Relaxed structures from a DFT study of Ta substituting for Al at the Σ3 (112)[1-10] symmetric tilt grain boundary in CsCl-type RuAl

They can include metastable forms and reference structures, such as a clean host or a free molecule. Learned potentials proposed many of the starting structures, and made any amorphous part.

A slab (Al87Ru88Ta, net moment 6.2 μB), relaxed in r2SCAN with the first 24 atoms held:
176
Lattice="8.4373 5.1668 0 -8.4373 5.1668 0 0 0 38.54" pbc="T T F"
Al -1.054 2.571 17.3
Al 3.165 2.571 17.3
Al -1.054 7.738 17.3
Al 3.165 7.738 17.3
Ru -5.272 5.135 17.399
Ru -1.054 5.135 17.399
Ru 3.165 5.136 17.399
Ru 7.383 5.135 17.399
Al 1.055 0.956 18.665
Ru -3.163 3.521 18.657
Ru 1.055 3.522 18.657
Ru 5.274 3.521 18.657
Al -3.163 6.123 18.665
Al 1.055 6.123 18.665
Al 5.274 6.123 18.665
Ru 1.055 8.688 18.657
Ru -5.272 5.139 19.915
Ru -1.054 5.139 19.915
Ru 3.165 5.139 19.915
Ru 7.383 5.139 19.915
Al -1.054 2.576 20.02
Al 3.165 2.576 20.02
Al -1.054 7.743 20.02
Al 3.165 7.743 20.02
Ru -3.206 5.149 6.447
Ru 1.099 5.148 6.446
Al -3.184 2.529 6.513
Al 1.076 2.528 6.513
Ru -7.392 5.126 6.51
Ru 5.288 5.126 6.507
Al -3.176 7.714 6.473
Al 1.067 7.713 6.471
Ru -1.054 8.691 7.545
Ru -1.055 3.446 7.554
Ru -5.288 3.517 7.557
Ru 3.178 3.517 7.559
Ta -1.053 6.029 7.572
Al -5.287 6.095 7.646
Al 3.183 6.093 7.644
Al -1.055 0.901 7.66
Al -3.175 4.304 8.846
Al 1.067 4.303 8.847
Ru 1.051 1.727 8.873
Al 5.271 4.317 8.882
Ru -3.181 6.91 8.864
Ru 1.074 6.908 8.861
Ru 5.278 6.895 8.874
Al 1.058 9.482 8.884
Al -1.053 2.591 10.041
Al 3.149 2.614 10.037
Ru -1.055 5.175 10.046
Al -1.052 7.773 10.031
Al 3.181 7.78 10.037
Ru -5.268 5.184 10.062
Ru 3.159 5.184 10.063
Ru 7.383 5.167 10.074
Al 1.058 0.858 11.298
Ru -3.154 3.449 11.271
Ru 1.047 3.448 11.271
Ru 5.274 3.437 11.278
Al -3.164 6.025 11.295
Al 1.056 6.025 11.294
Al 5.272 6.025 11.298
Ru 1.055 8.603 11.279
Ru -1.053 1.723 12.483
Al -5.271 4.315 12.492
Al -1.054 4.305 12.513
Al 3.162 4.315 12.493
Ru -5.271 6.898 12.479
Ru -1.054 6.889 12.475
Ru 3.164 6.897 12.479
Al -1.054 9.474 12.502
Al -3.163 2.571 13.726
Al 1.055 2.571 13.727
Ru -7.382 5.159 13.728
Ru -3.165 5.16 13.727
Ru 1.055 5.159 13.727
Ru 5.272 5.159 13.728
Al -3.161 7.736 13.731
Al 1.053 7.736 13.731
Al -1.056 0.872 14.911
Ru -5.273 3.45 14.921
Ru -1.055 3.447 14.926
Ru 3.164 3.45 14.921
Al -5.275 6.041 14.908
Al -1.056 6.04 14.908
Al 3.162 6.041 14.908
Ru -1.054 8.614 14.923
Al -3.165 4.267 16.139
Al 1.055 4.267 16.14
Al 5.273 4.267 16.141
Al 1.055 9.434 16.141
Ru 1.054 1.681 16.205
Ru -3.165 6.847 16.205
Ru 1.054 6.847 16.205
Ru 5.272 6.848 16.204
Ru 1.054 1.69 21.119
Ru -3.165 6.856 21.119
Ru 1.054 6.857 21.119
Ru 5.273 6.856 21.119
Al -3.164 4.277 21.177
Al 1.054 4.277 21.177
Al 5.273 4.277 21.177
Al 1.054 9.444 21.177
Al -1.056 0.877 22.4
Ru -5.273 3.458 22.395
Ru -1.055 3.458 22.395
Ru 3.164 3.458 22.395
Al -5.275 6.044 22.4
Al -1.056 6.044 22.4
Al 3.162 6.044 22.4
Ru -1.055 8.624 22.395
Al -3.164 2.584 23.592
Al 1.055 2.584 23.592
Ru -7.383 5.173 23.595
Ru -3.164 5.172 23.595
Ru 1.054 5.172 23.595
Ru 5.273 5.172 23.595
Al -3.164 7.751 23.592
Al 1.055 7.751 23.592
Ru -1.054 1.735 24.824
Al -5.273 4.319 24.824
Al -1.054 4.319 24.824
Al 3.164 4.319 24.824
Ru -5.272 6.902 24.824
Ru -1.054 6.902 24.824
Ru 3.165 6.902 24.824
Al -1.054 9.485 24.824
Al 1.056 0.861 26.032
Ru -3.163 3.444 26.049
Ru 1.056 3.444 26.049
Ru 5.274 3.444 26.049
Al -3.163 6.028 26.032
Al 1.056 6.028 26.032
Al 5.274 6.028 26.032
Ru 1.056 8.611 26.049
Al -1.053 2.589 27.25
Al 3.165 2.59 27.25
Ru -5.272 5.168 27.255
Ru -1.053 5.167 27.254
Ru 3.165 5.168 27.255
Ru 7.384 5.167 27.255
Al -1.053 7.756 27.251
Al 3.165 7.756 27.25
Ru 1.056 1.743 28.466
Al -3.162 4.339 28.51
Al 1.056 4.339 28.51
Al 5.276 4.339 28.51
Ru -3.163 6.91 28.466
Ru 1.056 6.91 28.466
Ru 5.274 6.91 28.466
Al 1.056 9.506 28.51
Al -1.054 0.859 29.637
Al -5.272 6.027 29.639
Al -1.054 6.026 29.637
Al 3.165 6.027 29.639
Ru -5.272 3.455 29.676
Ru -1.053 3.453 29.677
Ru 3.165 3.455 29.677
Ru -1.053 8.62 29.677
Al -3.163 2.676 30.885
Al 1.057 2.676 30.885
Al -3.163 7.843 30.885
Al 1.058 7.843 30.885
Ru -7.383 5.277 31.017
Ru -3.164 5.277 31.017
Ru 1.053 5.277 31.017
Ru 5.273 5.277 31.017
Ru -1.053 1.643 32.009
Al -5.274 4.207 32.041
Al -1.056 4.205 32.042
Al 3.163 4.207 32.041
Ru -5.272 6.812 32.01
Ru -1.053 6.81 32.008
Ru 3.166 6.812 32.01
Al -1.055 9.372 32.042

A slab (Al87Ru88Ta, net moment 4.9 μB), relaxed in r2SCAN with the first 24 atoms held:
176
Lattice="8.4373 5.1668 0 -8.4373 5.1668 0 0 0 38.54" pbc="T T F"
Al -1.054 2.571 17.3
Al 3.165 2.571 17.3
Al -1.054 7.738 17.3
Al 3.165 7.738 17.3
Ru -5.272 5.135 17.399
Ru -1.054 5.135 17.399
Ru 3.165 5.136 17.399
Ru 7.383 5.135 17.399
Al 1.055 0.956 18.665
Ru -3.163 3.521 18.657
Ru 1.055 3.522 18.657
Ru 5.274 3.521 18.657
Al -3.163 6.123 18.665
Al 1.055 6.123 18.665
Al 5.274 6.123 18.665
Ru 1.055 8.688 18.657
Ru -5.272 5.139 19.915
Ru -1.054 5.139 19.915
Ru 3.165 5.139 19.915
Ru 7.383 5.139 19.915
Al -1.054 2.576 20.02
Al 3.165 2.576 20.02
Al -1.054 7.743 20.02
Al 3.165 7.743 20.02
Al -3.165 2.477 6.499
Al 1.054 2.477 6.499
Ru -7.38 5.082 6.529
Ru -3.161 5.082 6.528
Ru 1.057 5.082 6.529
Ru 5.276 5.082 6.529
Al -3.165 7.644 6.499
Al 1.054 7.644 6.499
Ru -5.274 3.548 7.521
Ru -1.055 3.548 7.521
Ru 3.163 3.548 7.521
Ru -1.055 8.715 7.521
Al -1.052 0.948 7.648
Al -5.271 6.115 7.648
Al -1.052 6.115 7.648
Al 3.166 6.115 7.648
Ru 1.057 1.722 8.864
Al -3.163 4.295 8.901
Al 1.056 4.295 8.901
Al 5.274 4.295 8.901
Ru -3.162 6.889 8.864
Ru 1.056 6.889 8.864
Ru 5.275 6.889 8.864
Al 1.055 9.461 8.901
Al -1.053 2.615 10.022
Al 3.166 2.616 10.022
Al -1.053 7.782 10.022
Al 3.166 7.782 10.022
Ru -5.272 5.185 10.065
Ru -1.054 5.185 10.065
Ru 3.165 5.186 10.065
Ru 7.383 5.186 10.065
Al 1.056 0.852 11.297
Ru -3.163 3.433 11.286
Ru 1.055 3.433 11.286
Ru 5.274 3.433 11.286
Al -3.163 6.019 11.297
Al 1.056 6.019 11.297
Al 5.275 6.019 11.297
Ru 1.055 8.6 11.286
Ru -1.054 1.73 12.478
Al -5.273 4.315 12.492
Al -1.054 4.315 12.492
Al 3.164 4.315 12.492
Ru -5.272 6.896 12.478
Ru -1.054 6.896 12.478
Ru 3.165 6.896 12.478
Al -1.054 9.482 12.492
Al -3.163 2.566 13.734
Al 1.056 2.566 13.734
Ru -7.383 5.157 13.729
Ru -3.164 5.157 13.729
Ru 1.054 5.157 13.729
Ru 5.273 5.157 13.729
Al -3.163 7.733 13.734
Al 1.056 7.733 13.734
Al -1.056 0.875 14.909
Ru -5.273 3.45 14.921
Ru -1.054 3.45 14.921
Ru 3.164 3.45 14.921
Al -5.275 6.041 14.909
Al -1.056 6.042 14.909
Al 3.162 6.041 14.908
Ru -1.054 8.617 14.921
Al -3.164 4.267 16.141
Al 1.054 4.267 16.141
Al 5.273 4.267 16.141
Al 1.055 9.434 16.141
Ru 1.054 1.681 16.205
Ru -3.165 6.847 16.205
Ru 1.054 6.847 16.205
Ru 5.272 6.847 16.205
Ru 1.054 1.689 21.118
Ru -3.165 6.855 21.119
Ru 1.054 6.855 21.118
Ru 5.273 6.856 21.119
Al -3.164 4.276 21.178
Al 1.054 4.276 21.177
Al 5.273 4.276 21.176
Al 1.054 9.443 21.176
Al -1.056 0.878 22.402
Ru -5.274 3.457 22.395
Ru -1.055 3.457 22.396
Ru 3.163 3.458 22.395
Al -5.275 6.044 22.401
Al -1.056 6.042 22.398
Al 3.163 6.043 22.401
Ru -1.055 8.625 22.397
Al -3.164 2.582 23.592
Al 1.055 2.582 23.592
Ru -7.383 5.17 23.593
Ru -3.165 5.171 23.596
Ru 1.055 5.171 23.595
Ru 5.273 5.171 23.593
Al -3.165 7.748 23.588
Al 1.056 7.748 23.588
Ru -1.053 1.737 24.825
Al -5.272 4.32 24.825
Al -1.055 4.319 24.828
Al 3.163 4.32 24.825
Ru -5.273 6.902 24.825
Ru -1.054 6.901 24.817
Ru 3.165 6.902 24.824
Al -1.055 9.489 24.831
Al 1.052 0.858 26.031
Ru -3.164 3.442 26.05
Ru 1.057 3.443 26.049
Ru 5.273 3.442 26.041
Al -3.16 6.027 26.033
Al 1.054 6.028 26.034
Al 5.278 6.024 26.03
Ru 1.057 8.609 26.041
Al -1.053 7.751 27.226
Al -1.053 2.589 27.251
Al 3.17 2.59 27.254
Ru -5.27 5.172 27.254
Ru -1.053 5.168 27.26
Ru 3.164 5.172 27.254
Ru 7.384 5.166 27.274
Al 3.161 7.757 27.253
Ru 1.052 1.737 28.467
Al -3.163 4.337 28.512
Al 1.058 4.337 28.511
Al 5.264 4.328 28.487
Ru -3.147 6.914 28.475
Ru 1.04 6.915 28.475
Ru 5.279 6.904 28.466
Al 1.067 9.495 28.487
Al -5.254 6.037 29.637
Al 3.148 6.037 29.636
Al -1.053 0.901 29.672
Ru -5.27 3.453 29.672
Ru -1.053 3.468 29.675
Ru 3.162 3.453 29.672
Al -1.053 6.034 29.659
Ru -1.054 8.648 29.707
Al -3.149 2.655 30.888
Al 1.044 2.655 30.89
Al -3.206 7.8 30.912
Al 1.099 7.8 30.914
Ru -7.371 5.231 30.989
Ru 5.264 5.231 30.99
Ru -3.179 5.259 31.011
Ru 1.072 5.26 31.011
Al -5.264 4.18 32.042
Al 3.157 4.181 32.042
Al -1.054 4.289 32.027
Ru -5.31 6.785 32.021
Ru 3.206 6.785 32.02
Ru -1.054 6.9 32.041
Ta -1.053 9.445 32.045
Ru -1.053 1.715 32.083
